Crystal record: HgAl4As4S (R3m)

This crystal was built from HgGa4As4S (R3m; itself a constructed crystal) by replacing Ga by Al.

VASP relaxed the cell in r2SCAN, with PBE PAW potentials (Al, S, As, Hg), a 450 eV cutoff, Gaussian smearing of 0.02 eV. That geometry also served for the hybrid HSE06 (VASP). A copy was also relaxed with PBEsol (VASP).

Computing times, on virtual CPUs of a shared AMD EPYC server
Method | k-points | One run
r2SCAN (VASP) | 8×8×8 | 6.3 min on 2 CPUs
PBEsol (VASP) | 8×8×8 | 4.1 min on 1 CPU
HSE06 (VASP) | 4×4×4 | 5.7 min on 16 CPUs
One run is the wall time to compute the 10-atom cell from scratch, at fixed geometry with those k-points, plus any analysis of its bands, orbitals and charges, which differs between methods.

Spin-orbit coupling is left out of the properties listed below, though the crystal holds Hg. The formation energy's elemental references include the S8 molecule.

The crystal is trigonal (R3m). Its primitive cell in POSCAR format:
HgAl4As4S
1.0
2.0163 0 3.4924
-4.0327 0 0
2.0163 -16.5871 -1.1641
S Al As Hg
1 4 4 1
Direct
0.6428 0.2855 0.9283
0.1987 0.3974 0.596
0.4005 0.801 0.2014
0.5975 0.195 0.7925
0.7996 0.5993 0.3989
0.0516 0.1031 0.1547
0.2481 0.4961 0.7442
0.45 0.8999 0.3499
0.849 0.698 0.547
0.0004 0.0008 0.0011

Hg has 1 As at 2.55 and 3 S at 2.62 Å.

At 0 K, the machine-learned potential PET-OMAD-S finds no imaginary vibration in a supercell of 40 atoms.

Band gap (eV): r2SCAN gives 1.63, HSE06 gives 2.05, PBEsol gives 1.12
Formation energy (eV/atom): r2SCAN gives −0.584, PBEsol gives −0.418
Volume per atom (Å³): r2SCAN gives 23.36, PBEsol gives 23.31
Harmonic-mean electron mass (m_e): r2SCAN gives 0.160, PBEsol gives 0.112
Harmonic-mean hole mass (m_e): r2SCAN gives 0.27, PBEsol gives 0.22

In r2SCAN the gap is direct; the valence edge is mainly As p. mBJ in the program VASP has no result, as it failed a test of convergence.